Relaxed crystal structures

Ba2AlSbS2 (Pnma), relaxed in HSE06:
{"group": "Pnma", "cell": {"a": 12.336, "b": 4.438, "c": 13.465}, "sites": [["Ba", "4c", 0.1774, 0.25, 0.5594], ["Ba", "4c", 0.5605, 0.25, 0.6414], ["Al", "4c", 0.1786, 0.25, 0.2528], ["S", "4c", 0.1162, 0.25, 0.0897], ["S", "4c", 0.3585, 0.25, 0.2195], ["Sb", "4c", 0.3789, 0.25, 0.8551]]}

Ba2AlPS2 (Pnma), relaxed in HSE06:
{"group": "Pnma", "cell": {"a": 12.189, "b": 4.141, "c": 12.945}, "sites": [["Ba", "4c", 0.1731, 0.25, 0.4764], ["Ba", "4c", 0.5115, 0.25, 0.6761], ["Al", "4c", 0.2531, 0.25, 0.1972], ["S", "4c", 0.1387, 0.25, 0.0572], ["S", "4c", 0.431, 0.25, 0.1385], ["P", "4c", 0.276, 0.25, 0.79]]}

Ba8S7 (Fm-3m), relaxed in HSE06:
{"group": "Fm-3m", "cell": {"a": 12.838}, "sites": [["Ba", "24e", 0.2512, 0, 0], ["Ba", "8c", 0.25, 0.25, 0.25], ["S", "4b", 0.5, 0.5, 0.5], ["S", "24d", 0, 0.25, 0.25]]}

AlGeS (R-3m), relaxed in HSE06:
{"group": "R-3m", "cell": {"a": 3.762, "c": 34.961}, "sites": [["Ge", "6c", 0, 0, 0.6803], ["Al", "6c", 0, 0, 0.7503], ["S", "6c", 0, 0, 0.1103]]}

Al2AsS (P-3m1), relaxed in HSE06:
{"group": "P-3m1", "cell": {"a": 3.819, "c": 14.939}, "sites": [["Al", "2c", 0, 0, 0.0867], ["As", "2d", "1/3", "2/3", 0.1535], ["Al", "2d", "1/3", "2/3", 0.3124], ["S", "2d", "1/3", "2/3", 0.6279]]}

AlSi2S (P-3m1), relaxed in HSE06:
{"group": "P-3m1", "cell": {"a": 3.745, "c": 14.714}, "sites": [["Si", "2c", 0, 0, 0.0798], ["Si", "2d", "1/3", "2/3", 0.1362], ["Al", "2d", "1/3", "2/3", 0.3015], ["S", "2d", "1/3", "2/3", 0.6346]]}

Al3Si2AsS2 (P3m1), relaxed in HSE06:
{"group": "P3m1", "cell": {"a": 3.784, "c": 14.691}, "sites": [["S", "1b", "1/3", "2/3", 0.13], ["Al", "1c", "2/3", "1/3", 0.1935], ["Si", "1c", "2/3", "1/3", 0.3587], ["Si", "1a", 0, 0, 0.4142], ["Al", "1a", 0, 0, 0.581], ["As", "1b", "1/3", "2/3", 0.6491], ["Al", "1b", "1/3", "2/3", 0.8109], ["S", "1c", "2/3", "1/3", 0.8718]]}

AlSi2S (P-3m1), relaxed in r2SCAN:
{"group": "P-3m1", "cell": {"a": 3.749, "c": 14.206}, "sites": [["Si", "2c", 0, 0, 0.0828], ["Si", "2d", "1/3", "2/3", 0.1412], ["Al", "2d", "1/3", "2/3", 0.3124], ["S", "2d", "1/3", "2/3", 0.6216]]}

AlSi2S (R-3m), relaxed in HSE06:
{"group": "R-3m", "cell": {"a": 3.732, "c": 44.499}, "sites": [["Si", "6c", 0, 0, 0.0264], ["Si", "6c", 0, 0, 0.7119], ["Al", "6c", 0, 0, 0.7668], ["S", "6c", 0, 0, 0.1215]]}

AlSi2S (P-3m1), relaxed in HSE06:
{"group": "P-3m1", "cell": {"a": 3.744, "c": 29.522}, "sites": [["Si", "2c", 0, 0, 0.0398], ["Si", "2d", "1/3", "2/3", 0.0678], ["Si", "2d", "1/3", "2/3", 0.1474], ["Si", "2d", "1/3", "2/3", 0.8245], ["Al", "2d", "1/3", "2/3", 0.7421], ["S", "2c", 0, 0, 0.2898], ["S", "2d", "1/3", "2/3", 0.5759], ["Al", "2c", 0, 0, 0.4565]]}
